Relaxed structures: CaAuAl4Ge2

In CaAuAl4Ge2, every Au atom was replaced by Cu or Ag. Each began in the structure of CaAuAl4Ge2, and the atoms and the lattice relaxed within its symmetry.

CaAuAl4Ge2 (R-3m), relaxed in r2SCAN+rVV10+SOC:
{"group": "R-3m", "cell": {"a": 4.174, "c": 31.885}, "sites": [["Al", "6c", 0, 0, 0.1942], ["Al", "6c", 0, 0, 0.4181], ["Au", "3b", 0, 0, 0.5], ["Ca", "3a", 0, 0, 0], ["Ge", "6c", 0, 0, 0.2754]]}

CaCuAl4Ge2 (R-3m), relaxed in r2SCAN+rVV10+SOC:
{"group": "R-3m", "cell": {"a": 4.103, "c": 31.441}, "sites": [["Al", "6c", 0, 0, 0.1916], ["Al", "6c", 0, 0, 0.4211], ["Ca", "3a", 0, 0, 0], ["Cu", "3b", 0, 0, 0.5], ["Ge", "6c", 0, 0, 0.2741]]}

CaAgAl4Ge2 (R-3m), relaxed in r2SCAN+rVV10+SOC:
{"group": "R-3m", "cell": {"a": 4.179, "c": 32.045}, "sites": [["Ag", "3b", 0, 0, 0.5], ["Al", "6c", 0, 0, 0.1949], ["Al", "6c", 0, 0, 0.4178], ["Ca", "3a", 0, 0, 0], ["Ge", "6c", 0, 0, 0.2757]]}

CaAgAl4Ge2 (R-3m), relaxed in HSE06:
{"group": "R-3m", "cell": {"a": 4.184, "c": 32.45}, "sites": [["Ag", "3b", 0, 0, 0.5], ["Al", "6c", 0, 0, 0.1957], ["Al", "6c", 0, 0, 0.4181], ["Ca", "3a", 0, 0, 0], ["Ge", "6c", 0, 0, 0.2755]]}

CaCuAl4Ge2 (R-3m), held on the lattice of CaAuAl4Ge2, relaxed in r2SCAN:
{"group": "R-3m", "cell": {"a": 4.187, "c": 32.044}, "sites": [["Al", "6c", 0, 0, 0.191], ["Al", "6c", 0, 0, 0.4217], ["Ca", "3a", 0, 0, 0], ["Cu", "3b", 0, 0, 0.5], ["Ge", "6c", 0, 0, 0.2728]]}

CaCuAl4Ge2 (R-3m), held on the lattice of CaAuAl4Ge2, relaxed in PBEsol:
{"group": "R-3m", "cell": {"a": 4.179, "c": 31.768}, "sites": [["Al", "6c", 0, 0, 0.1911], ["Al", "6c", 0, 0, 0.4212], ["Ca", "3a", 0, 0, 0], ["Cu", "3b", 0, 0, 0.5], ["Ge", "6c", 0, 0, 0.274]]}

CaCuAl4Ge2 (R-3m), held on the lattice of CaAuAl4Ge2, relaxed in r2SCAN+rVV10+SOC:
{"group": "R-3m", "cell": {"a": 4.174, "c": 31.884}, "sites": [["Al", "6c", 0, 0, 0.1911], ["Al", "6c", 0, 0, 0.4215], ["Ca", "3a", 0, 0, 0], ["Cu", "3b", 0, 0, 0.5], ["Ge", "6c", 0, 0, 0.2732]]}
